Relaxed structures from a DFT study of the reaction Sb (adatom) + Si (top layer) → Sb (top layer) + Si (adatom) (incorporation of an adatom) on clean Si(001)-2×1, strained by +1.5% in its plane

They can include metastable forms and reference structures, such as a clean host or a free molecule. Learned potentials proposed many of the starting structures, and made any amorphous part.

A slab (H32SbSi112, net moment 1 μB), relaxed in r2SCAN+rVV10 with the first 64 atoms held:
145
Lattice="15.6054 0 0 0 15.6054 0 0 0 25" pbc="T T F"
H 1.951 0.807 6
H 5.852 0.807 6
H 9.753 0.807 6
H 13.655 0.807 6
H 1.951 3.094 6
H 5.852 3.094 6
H 9.753 3.094 6
H 13.655 3.094 6
H 1.951 4.708 6
H 5.852 4.708 6
H 9.753 4.708 6
H 13.655 4.708 6
H 1.951 6.996 6
H 5.852 6.996 6
H 9.753 6.996 6
H 13.655 6.996 6
H 1.951 8.61 6
H 5.852 8.61 6
H 9.753 8.61 6
H 13.655 8.61 6
H 1.951 10.897 6
H 5.852 10.897 6
H 9.753 10.897 6
H 13.655 10.897 6
H 1.951 12.511 6
H 5.852 12.511 6
H 9.753 12.511 6
H 13.655 12.511 6
H 1.951 14.798 6
H 5.852 14.798 6
H 9.753 14.798 6
H 13.655 14.798 6
Si 1.951 1.951 6.955
Si 5.852 1.951 6.955
Si 9.753 1.951 6.955
Si 13.655 1.951 6.955
Si 1.951 5.852 6.955
Si 5.852 5.852 6.955
Si 9.753 5.852 6.955
Si 13.655 5.852 6.955
Si 1.951 9.753 6.955
Si 5.852 9.753 6.955
Si 9.753 9.753 6.955
Si 13.655 9.753 6.955
Si 1.951 13.655 6.955
Si 5.852 13.655 6.955
Si 9.753 13.655 6.955
Si 13.655 13.655 6.955
Si 0 1.951 8.3
Si 3.901 1.951 8.3
Si 7.803 1.951 8.3
Si 11.704 1.951 8.3
Si 0 5.852 8.3
Si 3.901 5.852 8.3
Si 7.803 5.852 8.3
Si 11.704 5.852 8.3
Si 0 9.753 8.3
Si 3.901 9.753 8.3
Si 7.803 9.753 8.3
Si 11.704 9.753 8.3
Si 0 13.655 8.3
Si 3.901 13.655 8.3
Si 7.803 13.655 8.3
Si 11.704 13.655 8.3
Si 3.918 -0.001 9.644
Si 15.537 0.002 9.645
Si 3.956 3.898 9.631
Si 7.779 3.898 9.641
Si 11.746 3.902 9.642
Si 15.602 3.891 9.626
Si 3.917 7.805 9.638
Si 7.749 7.803 9.641
Si 11.725 7.804 9.633
Si 15.565 7.815 9.616
Si 3.957 11.707 9.634
Si 7.761 0.008 9.66
Si 11.717 0.004 9.652
Si 7.801 11.697 9.659
Si 11.754 11.699 9.654
Si 15.576 11.7 9.655
Si 1.916 -0.001 10.879
Si 9.743 0.019 10.932
Si 1.982 3.9 10.878
Si 9.762 3.901 10.9
Si 1.922 7.806 10.876
Si 9.735 7.801 10.883
Si 1.979 11.705 10.878
Si 9.791 11.668 10.936
Si 13.693 3.876 11.04
Si 13.658 7.837 11.032
Si 5.827 0.002 11.091
Si 13.618 0.004 11.102
Si 5.862 3.892 11.072
Si 5.821 7.808 11.075
Si 5.872 11.713 11.075
Si 13.663 11.692 11.113
Si 1.946 1.949 12.185
Si 1.934 5.854 12.181
Si 9.682 5.858 12.174
Si 9.793 9.698 12.248
Si 1.945 9.755 12.185
Si 9.764 13.647 12.21
Si 1.947 13.654 12.187
Si 9.754 1.986 12.257
Si 13.725 5.863 12.328
Si 5.795 5.848 12.447
Si 5.838 1.952 12.488
Si 13.652 1.966 12.5
Si 13.636 9.729 12.518
Si 5.823 9.766 12.464
Si 5.848 13.655 12.486
Si 13.648 13.654 12.5
Si 11.663 5.867 13.448
Si 7.849 5.843 13.641
Si 0.115 1.846 13.713
Si 7.899 1.89 13.724
Si 3.773 2.059 13.716
Si 3.759 5.749 13.705
Si 0.089 5.955 13.696
Si 0.112 9.644 13.713
Si 7.891 9.73 13.665
Si 3.773 9.861 13.716
Si 3.78 13.554 13.716
Si 11.587 13.555 13.742
Si 0.115 13.755 13.717
Si 7.916 13.758 13.715
Si 11.61 2.085 13.794
Si 11.579 9.702 13.815
Si 2.898 0.003 14.441
Si 0.975 3.907 14.43
Si 2.886 7.805 14.432
Si 0.992 11.699 14.443
Si 8.813 11.729 14.435
Si 10.701 0.014 14.471
Si 8.499 3.904 14.755
Si 10.862 4.088 14.913
Si 10.958 7.641 14.93
Si 0.67 -0.001 15.131
Si 8.477 0.015 15.066
Si 3.204 3.909 15.128
Si 0.655 7.793 15.122
Si 3.222 11.708 15.133
Si 11.02 11.664 15.087
Sb 8.342 7.773 15.332
Si 12.204 5.821 15.807

A slab (H32SbSi112, net moment 1 μB), relaxed in r2SCAN+rVV10 with the first 64 atoms held:
145
Lattice="15.6054 0 0 0 15.6054 0 0 0 25" pbc="T T F"
H 1.951 0.807 6
H 5.852 0.807 6
H 9.753 0.807 6
H 13.655 0.807 6
H 1.951 3.094 6
H 5.852 3.094 6
H 9.753 3.094 6
H 13.655 3.094 6
H 1.951 4.708 6
H 5.852 4.708 6
H 9.753 4.708 6
H 13.655 4.708 6
H 1.951 6.996 6
H 5.852 6.996 6
H 9.753 6.996 6
H 13.655 6.996 6
H 1.951 8.61 6
H 5.852 8.61 6
H 9.753 8.61 6
H 13.655 8.61 6
H 1.951 10.897 6
H 5.852 10.897 6
H 9.753 10.897 6
H 13.655 10.897 6
H 1.951 12.511 6
H 5.852 12.511 6
H 9.753 12.511 6
H 13.655 12.511 6
H 1.951 14.798 6
H 5.852 14.798 6
H 9.753 14.798 6
H 13.655 14.798 6
Si 1.951 1.951 6.955
Si 5.852 1.951 6.955
Si 9.753 1.951 6.955
Si 13.655 1.951 6.955
Si 1.951 5.852 6.955
Si 5.852 5.852 6.955
Si 9.753 5.852 6.955
Si 13.655 5.852 6.955
Si 1.951 9.753 6.955
Si 5.852 9.753 6.955
Si 9.753 9.753 6.955
Si 13.655 9.753 6.955
Si 1.951 13.655 6.955
Si 5.852 13.655 6.955
Si 9.753 13.655 6.955
Si 13.655 13.655 6.955
Si 0 1.951 8.3
Si 3.901 1.951 8.3
Si 7.803 1.951 8.3
Si 11.704 1.951 8.3
Si 0 5.852 8.3
Si 3.901 5.852 8.3
Si 7.803 5.852 8.3
Si 11.704 5.852 8.3
Si 0 9.753 8.3
Si 3.901 9.753 8.3
Si 7.803 9.753 8.3
Si 11.704 9.753 8.3
Si 0 13.655 8.3
Si 3.901 13.655 8.3
Si 7.803 13.655 8.3
Si 11.704 13.655 8.3
Si 3.916 3.899 9.638
Si 7.75 3.9 9.643
Si 11.718 3.9 9.639
Si 15.563 3.889 9.617
Si 3.956 7.806 9.631
Si 7.778 7.806 9.64
Si 11.752 7.802 9.637
Si 15.604 7.813 9.626
Si 3.918 11.705 9.645
Si 15.536 11.701 9.646
Si 3.957 15.604 9.633
Si 7.799 0.007 9.657
Si 11.757 0.005 9.651
Si 15.577 0.003 9.653
Si 7.762 11.695 9.661
Si 11.717 11.7 9.653
Si 1.979 -0.001 10.877
Si 9.792 0.028 10.927
Si 1.921 3.898 10.877
Si 9.729 3.907 10.898
Si 1.983 7.805 10.879
Si 9.768 7.808 10.889
Si 1.916 11.705 10.88
Si 9.745 11.677 10.936
Si 13.655 3.867 11.033
Si 13.695 7.828 11.038
Si 13.665 0.011 11.112
Si 5.821 3.897 11.074
Si 5.862 7.814 11.074
Si 5.827 11.705 11.09
Si 13.617 11.697 11.104
Si 5.87 15.599 11.075
Si 1.946 1.949 12.185
Si 1.934 5.851 12.18
Si 9.683 5.862 12.178
Si 1.944 9.754 12.188
Si 1.946 13.655 12.187
Si 9.765 13.659 12.205
Si 9.798 1.991 12.252
Si 13.724 5.845 12.328
Si 9.751 9.711 12.256
Si 5.797 5.856 12.447
Si 5.819 1.941 12.465
Si 13.64 1.972 12.516
Si 13.646 9.733 12.503
Si 5.84 9.757 12.487
Si 5.846 13.66 12.486
Si 13.649 13.654 12.499
Si 11.664 5.84 13.453
Si 7.849 5.848 13.646
Si 3.77 1.844 13.717
Si 7.878 1.982 13.688
Si 0.114 2.06 13.712
Si 0.09 5.749 13.696
Si 3.759 5.956 13.705
Si 3.774 9.646 13.716
Si 7.906 9.817 13.706
Si 0.111 9.856 13.715
Si 0.114 13.554 13.717
Si 7.918 13.579 13.708
Si 11.587 13.749 13.737
Si 3.778 13.757 13.716
Si 11.59 1.987 13.815
Si 11.599 9.602 13.802
Si 0.99 0.005 14.443
Si 2.885 3.901 14.431
Si 0.974 7.796 14.433
Si 2.896 11.701 14.439
Si 10.693 11.684 14.467
Si 8.829 15.602 14.454
Si 8.547 3.932 14.79
Si 10.921 4.045 14.905
Si 10.899 7.596 14.957
Si 8.468 11.701 15.036
Si 11.041 0.031 15.098
Si 0.654 3.911 15.122
Si 3.205 7.797 15.129
Si 0.668 11.704 15.132
Si 3.219 15.602 15.134
Sb 8.282 7.794 15.318
Si 12.206 5.825 15.812

A slab (H32SbSi112, net moment 1 μB), relaxed in r2SCAN+rVV10 with the first 64 atoms held:
145
Lattice="15.6054 0 0 0 15.6054 0 0 0 25" pbc="T T F"
H 1.951 0.807 6
H 5.852 0.807 6
H 9.753 0.807 6
H 13.655 0.807 6
H 1.951 3.094 6
H 5.852 3.094 6
H 9.753 3.094 6
H 13.655 3.094 6
H 1.951 4.708 6
H 5.852 4.708 6
H 9.753 4.708 6
H 13.655 4.708 6
H 1.951 6.996 6
H 5.852 6.996 6
H 9.753 6.996 6
H 13.655 6.996 6
H 1.951 8.61 6
H 5.852 8.61 6
H 9.753 8.61 6
H 13.655 8.61 6
H 1.951 10.897 6
H 5.852 10.897 6
H 9.753 10.897 6
H 13.655 10.897 6
H 1.951 12.511 6
H 5.852 12.511 6
H 9.753 12.511 6
H 13.655 12.511 6
H 1.951 14.798 6
H 5.852 14.798 6
H 9.753 14.798 6
H 13.655 14.798 6
Si 1.951 1.951 6.955
Si 5.852 1.951 6.955
Si 9.753 1.951 6.955
Si 13.655 1.951 6.955
Si 1.951 5.852 6.955
Si 5.852 5.852 6.955
Si 9.753 5.852 6.955
Si 13.655 5.852 6.955
Si 1.951 9.753 6.955
Si 5.852 9.753 6.955
Si 9.753 9.753 6.955
Si 13.655 9.753 6.955
Si 1.951 13.655 6.955
Si 5.852 13.655 6.955
Si 9.753 13.655 6.955
Si 13.655 13.655 6.955
Si 0 1.951 8.3
Si 3.901 1.951 8.3
Si 7.803 1.951 8.3
Si 11.704 1.951 8.3
Si 0 5.852 8.3
Si 3.901 5.852 8.3
Si 7.803 5.852 8.3
Si 11.704 5.852 8.3
Si 0 9.753 8.3
Si 3.901 9.753 8.3
Si 7.803 9.753 8.3
Si 11.704 9.753 8.3
Si 0 13.655 8.3
Si 3.901 13.655 8.3
Si 7.803 13.655 8.3
Si 11.704 13.655 8.3
Si 7.735 0.002 9.643
Si 11.721 -0.001 9.643
Si 3.939 3.9 9.638
Si 7.802 3.89 9.628
Si 11.745 3.898 9.639
Si 15.579 3.897 9.64
Si 3.92 7.804 9.637
Si 7.774 7.815 9.618
Si 11.729 7.805 9.631
Si 15.557 7.803 9.641
Si 3.949 11.701 9.648
Si 11.747 11.705 9.643
Si 3.915 0.004 9.651
Si 15.566 0.008 9.659
Si 7.776 11.701 9.656
Si 15.599 11.698 9.656
Si 1.942 0.021 10.931
Si 1.957 3.9 10.899
Si 9.773 3.903 10.906
Si 1.932 7.802 10.895
Si 9.744 7.805 10.876
Si 1.985 11.677 10.927
Si 9.77 11.7 10.907
Si 9.719 15.603 10.875
Si 5.886 3.866 11.028
Si 5.862 7.838 11.027
Si 5.815 0.005 11.099
Si 13.632 0 11.086
Si 13.66 3.888 11.068
Si 13.631 7.808 11.071
Si 5.858 11.701 11.102
Si 13.671 11.714 11.073
Si 9.74 1.939 12.192
Si 1.882 5.852 12.186
Si 9.76 5.873 12.19
Si 1.996 9.714 12.248
Si 9.773 9.734 12.195
Si 1.966 13.651 12.207
Si 9.743 13.663 12.196
Si 1.952 1.986 12.255
Si 5.911 5.852 12.308
Si 13.595 5.845 12.436
Si 13.642 1.947 12.481
Si 5.849 1.964 12.5
Si 5.822 9.741 12.499
Si 13.629 9.765 12.456
Si 5.847 13.658 12.498
Si 13.655 13.656 12.483
Si 3.872 5.866 13.454
Si 7.891 5.859 13.641
Si 7.91 1.813 13.723
Si 0.096 1.897 13.717
Si 11.58 2.037 13.711
Si 0.024 5.846 13.658
Si 11.564 5.777 13.692
Si 0.077 9.719 13.682
Si 7.913 9.741 13.658
Si 11.581 9.829 13.7
Si 3.787 13.556 13.736
Si 11.589 13.573 13.712
Si 0.119 13.74 13.709
Si 7.911 13.788 13.728
Si 3.807 2.092 13.793
Si 3.785 9.716 13.814
Si 10.689 0.001 14.446
Si 8.799 3.848 14.399
Si 1.027 11.708 14.448
Si 8.814 11.758 14.412
Si 2.906 0.017 14.467
Si 11.024 7.802 14.743
Si 0.687 3.909 14.773
Si 0.743 7.765 14.794
Si 3.051 4.093 14.911
Si 3.116 7.656 14.898
Si 0.681 0.01 15.045
Si 11.014 3.906 15.073
Si 3.237 11.671 15.1
Si 11.03 11.704 15.075
Si 8.46 -0.001 15.17
Sb 8.448 7.791 15.337
Si 4.354 5.848 15.821

A slab (H32SbSi112, net moment 1 μB), relaxed in r2SCAN+rVV10 with the first 64 atoms held:
145
Lattice="15.6054 0 0 0 15.6054 0 0 0 25" pbc="T T F"
H 1.951 0.807 6
H 5.852 0.807 6
H 9.753 0.807 6
H 13.655 0.807 6
H 1.951 3.094 6
H 5.852 3.094 6
H 9.753 3.094 6
H 13.655 3.094 6
H 1.951 4.708 6
H 5.852 4.708 6
H 9.753 4.708 6
H 13.655 4.708 6
H 1.951 6.996 6
H 5.852 6.996 6
H 9.753 6.996 6
H 13.655 6.996 6
H 1.951 8.61 6
H 5.852 8.61 6
H 9.753 8.61 6
H 13.655 8.61 6
H 1.951 10.897 6
H 5.852 10.897 6
H 9.753 10.897 6
H 13.655 10.897 6
H 1.951 12.511 6
H 5.852 12.511 6
H 9.753 12.511 6
H 13.655 12.511 6
H 1.951 14.798 6
H 5.852 14.798 6
H 9.753 14.798 6
H 13.655 14.798 6
Si 1.951 1.951 6.955
Si 5.852 1.951 6.955
Si 9.753 1.951 6.955
Si 13.655 1.951 6.955
Si 1.951 5.852 6.955
Si 5.852 5.852 6.955
Si 9.753 5.852 6.955
Si 13.655 5.852 6.955
Si 1.951 9.753 6.955
Si 5.852 9.753 6.955
Si 9.753 9.753 6.955
Si 13.655 9.753 6.955
Si 1.951 13.655 6.955
Si 5.852 13.655 6.955
Si 9.753 13.655 6.955
Si 13.655 13.655 6.955
Si 0 1.951 8.3
Si 3.901 1.951 8.3
Si 7.803 1.951 8.3
Si 11.704 1.951 8.3
Si 0 5.852 8.3
Si 3.901 5.852 8.3
Si 7.803 5.852 8.3
Si 11.704 5.852 8.3
Si 0 9.753 8.3
Si 3.901 9.753 8.3
Si 7.803 9.753 8.3
Si 11.704 9.753 8.3
Si 0 13.655 8.3
Si 3.901 13.655 8.3
Si 7.803 13.655 8.3
Si 11.704 13.655 8.3
Si 7.781 0.003 9.639
Si 7.756 3.902 9.641
Si 15.559 3.905 9.647
Si 3.95 7.8 9.64
Si 7.781 7.799 9.633
Si 11.734 7.791 9.619
Si 15.588 7.802 9.637
Si 3.929 11.707 9.642
Si 7.771 11.705 9.642
Si 11.708 11.714 9.629
Si 15.566 11.704 9.639
Si 11.766 15.604 9.644
Si 3.909 3.908 9.657
Si 11.731 3.904 9.655
Si 3.934 15.599 9.654
Si 15.587 15.602 9.651
Si 9.779 0.005 10.875
Si 1.917 3.929 10.927
Si 9.734 3.909 10.898
Si 1.972 7.803 10.896
Si 9.766 7.8 10.88
Si 1.944 11.705 10.898
Si 9.744 11.692 10.914
Si 1.955 15.585 10.93
Si 13.646 7.768 11.028
Si 13.621 11.737 11.035
Si 5.866 0.01 11.075
Si 5.837 3.896 11.078
Si 13.651 3.905 11.099
Si 5.876 7.79 11.069
Si 5.854 11.714 11.067
Si 13.685 15.601 11.102
Si 9.758 1.948 12.193
Si 1.936 1.955 12.206
Si 9.732 5.867 12.191
Si 9.772 9.73 12.208
Si 2.022 9.753 12.186
Si 9.788 13.665 12.186
Si 1.91 5.891 12.251
Si 13.596 9.748 12.317
Si 1.945 13.62 12.253
Si 5.904 9.752 12.434
Si 5.851 1.951 12.483
Si 13.66 1.952 12.496
Si 5.89 5.841 12.471
Si 13.69 5.864 12.495
Si 13.654 13.643 12.504
Si 5.843 13.669 12.463
Si 0.035 9.736 13.454
Si 11.593 1.844 13.723
Si 3.78 1.866 13.709
Si 0.114 2.049 13.735
Si 7.915 2.05 13.717
Si 7.948 5.767 13.703
Si 3.829 5.888 13.686
Si 11.605 5.878 13.67
Si 7.94 9.746 13.672
Si 11.632 9.728 13.679
Si 3.875 9.754 13.663
Si 3.798 13.715 13.718
Si 7.91 13.658 13.669
Si 11.585 13.76 13.713
Si 0.12 5.89 13.813
Si 0.092 13.513 13.793
Si 8.851 0.043 14.446
Si 10.671 3.872 14.431
Si 2.878 3.899 14.45
Si 0.997 15.588 14.465
Si 8.641 11.711 14.733
Si 10.943 11.724 14.687
Si 3.162 7.837 14.806
Si 3.215 11.698 14.771
Si 11.002 7.799 14.877
Si 0.789 7.949 14.9
Si 0.851 11.512 14.91
Si 11.072 0.002 15.141
Si 0.666 3.934 15.099
Si 8.449 3.903 15.098
Si 3.221 15.598 15.053
Sb 8.383 7.779 15.335
Si 15.152 9.758 15.82

A slab (H32SbSi112, net moment 1 μB), relaxed in r2SCAN+rVV10 with the first 64 atoms held:
145
Lattice="15.6054 0 0 0 15.6054 0 0 0 25" pbc="T T F"
H 1.951 0.807 6
H 5.852 0.807 6
H 9.753 0.807 6
H 13.655 0.807 6
H 1.951 3.094 6
H 5.852 3.094 6
H 9.753 3.094 6
H 13.655 3.094 6
H 1.951 4.708 6
H 5.852 4.708 6
H 9.753 4.708 6
H 13.655 4.708 6
H 1.951 6.996 6
H 5.852 6.996 6
H 9.753 6.996 6
H 13.655 6.996 6
H 1.951 8.61 6
H 5.852 8.61 6
H 9.753 8.61 6
H 13.655 8.61 6
H 1.951 10.897 6
H 5.852 10.897 6
H 9.753 10.897 6
H 13.655 10.897 6
H 1.951 12.511 6
H 5.852 12.511 6
H 9.753 12.511 6
H 13.655 12.511 6
H 1.951 14.798 6
H 5.852 14.798 6
H 9.753 14.798 6
H 13.655 14.798 6
Si 1.951 1.951 6.955
Si 5.852 1.951 6.955
Si 9.753 1.951 6.955
Si 13.655 1.951 6.955
Si 1.951 5.852 6.955
Si 5.852 5.852 6.955
Si 9.753 5.852 6.955
Si 13.655 5.852 6.955
Si 1.951 9.753 6.955
Si 5.852 9.753 6.955
Si 9.753 9.753 6.955
Si 13.655 9.753 6.955
Si 1.951 13.655 6.955
Si 5.852 13.655 6.955
Si 9.753 13.655 6.955
Si 13.655 13.655 6.955
Si 0 1.951 8.3
Si 3.901 1.951 8.3
Si 7.803 1.951 8.3
Si 11.704 1.951 8.3
Si 0 5.852 8.3
Si 3.901 5.852 8.3
Si 7.803 5.852 8.3
Si 11.704 5.852 8.3
Si 0 9.753 8.3
Si 3.901 9.753 8.3
Si 7.803 9.753 8.3
Si 11.704 9.753 8.3
Si 0 13.655 8.3
Si 3.901 13.655 8.3
Si 7.803 13.655 8.3
Si 11.704 13.655 8.3
Si 7.786 0 9.635
Si 11.757 0 9.641
Si 3.909 3.911 9.625
Si 7.769 3.903 9.649
Si 11.729 3.905 9.642
Si 15.557 3.904 9.627
Si 3.968 7.801 9.644
Si 7.78 7.799 9.648
Si 15.587 7.804 9.644
Si 15.552 11.704 9.632
Si 3.941 15.594 9.613
Si 15.589 15.603 9.639
Si 11.739 7.794 9.659
Si 3.933 11.708 9.653
Si 7.757 11.707 9.658
Si 11.705 11.71 9.661
Si 9.776 0.003 10.889
Si 1.924 3.903 10.876
Si 9.756 3.914 10.917
Si 1.984 7.805 10.879
Si 9.751 7.774 10.924
Si 1.924 11.704 10.876
Si 9.721 11.717 10.949
Si 1.98 15.602 10.876
Si 5.815 3.929 11.04
Si 5.846 15.573 11.028
Si 13.652 3.907 11.063
Si 5.881 7.798 11.102
Si 13.675 7.803 11.086
Si 5.844 11.715 11.113
Si 13.638 11.704 11.069
Si 13.684 15.602 11.076
Si 1.969 1.95 12.179
Si 9.824 1.949 12.185
Si 1.957 5.853 12.184
Si 9.718 9.73 12.216
Si 1.954 9.755 12.186
Si 1.955 13.654 12.184
Si 9.711 13.699 12.249
Si 5.776 1.942 12.326
Si 9.727 5.831 12.268
Si 13.717 1.958 12.446
Si 5.857 5.835 12.501
Si 13.682 5.847 12.47
Si 5.858 9.753 12.5
Si 13.669 9.762 12.471
Si 13.684 13.647 12.467
Si 5.863 13.682 12.51
Si 7.83 1.932 13.446
Si 3.81 1.848 13.696
Si 11.674 1.954 13.664
Si 0.146 2.055 13.703
Si 0.131 5.741 13.714
Si 11.622 5.856 13.697
Si 3.787 5.956 13.71
Si 3.786 9.655 13.714
Si 11.596 9.715 13.686
Si 7.923 9.815 13.724
Si 0.122 9.859 13.715
Si 0.129 13.549 13.717
Si 11.625 13.7 13.691
Si 3.786 13.766 13.712
Si 7.901 5.736 13.778
Si 7.91 13.727 13.804
Si 1.016 -0.001 14.431
Si 2.925 3.897 14.429
Si 0.998 7.801 14.439
Si 2.909 11.711 14.442
Si 10.659 11.717 14.452
Si 10.966 0.043 14.815
Si 10.972 3.881 14.779
Si 8.589 0.158 14.907
Si 8.601 3.72 14.889
Si 10.985 7.786 14.883
Si 8.446 11.743 15.02
Si 3.245 0.011 15.122
Si 0.696 3.894 15.13
Si 3.226 7.805 15.124
Si 0.679 11.704 15.135
Sb 8.376 7.791 15.361
Si 7.33 1.951 15.812

A slab (H32SbSi112, net moment 1 μB), relaxed in r2SCAN+rVV10 with the first 64 atoms held:
145
Lattice="15.6054 0 0 0 15.6054 0 0 0 25" pbc="T T F"
H 1.951 0.807 6
H 5.852 0.807 6
H 9.753 0.807 6
H 13.655 0.807 6
H 1.951 3.094 6
H 5.852 3.094 6
H 9.753 3.094 6
H 13.655 3.094 6
H 1.951 4.708 6
H 5.852 4.708 6
H 9.753 4.708 6
H 13.655 4.708 6
H 1.951 6.996 6
H 5.852 6.996 6
H 9.753 6.996 6
H 13.655 6.996 6
H 1.951 8.61 6
H 5.852 8.61 6
H 9.753 8.61 6
H 13.655 8.61 6
H 1.951 10.897 6
H 5.852 10.897 6
H 9.753 10.897 6
H 13.655 10.897 6
H 1.951 12.511 6
H 5.852 12.511 6
H 9.753 12.511 6
H 13.655 12.511 6
H 1.951 14.798 6
H 5.852 14.798 6
H 9.753 14.798 6
H 13.655 14.798 6
Si 1.951 1.951 6.955
Si 5.852 1.951 6.955
Si 9.753 1.951 6.955
Si 13.655 1.951 6.955
Si 1.951 5.852 6.955
Si 5.852 5.852 6.955
Si 9.753 5.852 6.955
Si 13.655 5.852 6.955
Si 1.951 9.753 6.955
Si 5.852 9.753 6.955
Si 9.753 9.753 6.955
Si 13.655 9.753 6.955
Si 1.951 13.655 6.955
Si 5.852 13.655 6.955
Si 9.753 13.655 6.955
Si 13.655 13.655 6.955
Si 0 1.951 8.3
Si 3.901 1.951 8.3
Si 7.803 1.951 8.3
Si 11.704 1.951 8.3
Si 0 5.852 8.3
Si 3.901 5.852 8.3
Si 7.803 5.852 8.3
Si 11.704 5.852 8.3
Si 0 9.753 8.3
Si 3.901 9.753 8.3
Si 7.803 9.753 8.3
Si 11.704 9.753 8.3
Si 0 13.655 8.3
Si 3.901 13.655 8.3
Si 7.803 13.655 8.3
Si 11.704 13.655 8.3
Si 3.948 0.003 9.625
Si 7.774 0.002 9.636
Si 11.743 0.001 9.641
Si 15.597 0.011 9.627
Si 3.924 3.901 9.646
Si 15.541 3.898 9.643
Si 3.953 7.802 9.631
Si 3.92 11.702 9.638
Si 7.757 11.7 9.648
Si 11.721 11.702 9.637
Si 15.568 11.694 9.613
Si 7.78 3.896 9.671
Si 11.717 3.899 9.657
Si 7.791 7.809 9.653
Si 11.749 7.807 9.652
Si 15.575 7.806 9.654
Si 1.977 0.002 10.877
Si 9.754 0.004 10.893
Si 1.92 3.902 10.878
Si 1.977 7.803 10.878
Si 9.778 7.823 10.923
Si 1.924 11.702 10.875
Si 9.74 11.689 10.906
Si 13.689 0.028 11.042
Si 9.759 3.888 10.964
Si 13.662 11.678 11.023
Si 5.851 0.005 11.058
Si 5.837 3.901 11.092
Si 13.626 3.89 11.098
Si 5.863 7.801 11.072
Si 13.659 7.813 11.11
Si 5.825 11.699 11.076
Si 1.943 1.952 12.185
Si 1.95 5.852 12.185
Si 9.764 5.876 12.229
Si 1.948 9.753 12.185
Si 1.932 13.654 12.179
Si 9.685 13.653 12.17
Si 9.772 1.908 12.268
Si 9.776 9.77 12.252
Si 13.724 13.648 12.332
Si 5.79 13.664 12.44
Si 5.821 1.939 12.472
Si 13.647 1.933 12.507
Si 13.661 5.847 12.488
Si 5.84 5.861 12.48
Si 5.83 9.746 12.468
Si 13.65 9.785 12.499
Si 11.665 13.658 13.452
Si 7.838 13.669 13.642
Si 3.767 1.838 13.716
Si 7.873 1.911 13.706
Si 0.113 2.054 13.713
Si 0.119 5.749 13.715
Si 7.914 5.869 13.683
Si 11.604 5.876 13.726
Si 3.779 5.956 13.714
Si 3.777 9.649 13.714
Si 7.897 9.766 13.672
Si 0.116 9.867 13.712
Si 0.09 13.552 13.696
Si 3.757 13.76 13.702
Si 11.602 1.826 13.8
Si 11.601 9.861 13.783
Si 2.904 3.899 14.439
Si 0.989 7.809 14.44
Si 2.888 11.704 14.43
Si 0.975 15.599 14.431
Si 8.594 3.885 14.715
Si 10.89 3.872 14.747
Si 8.507 11.741 14.767
Si 8.513 15.565 14.826
Si 11.017 7.849 14.895
Si 10.872 11.874 14.906
Si 10.882 15.422 14.925
Si 0.676 3.901 15.128
Si 3.218 7.804 15.128
Si 0.657 11.716 15.124
Si 3.204 15.596 15.132
Sb 8.397 7.824 15.359
Si 12.164 13.637 15.817
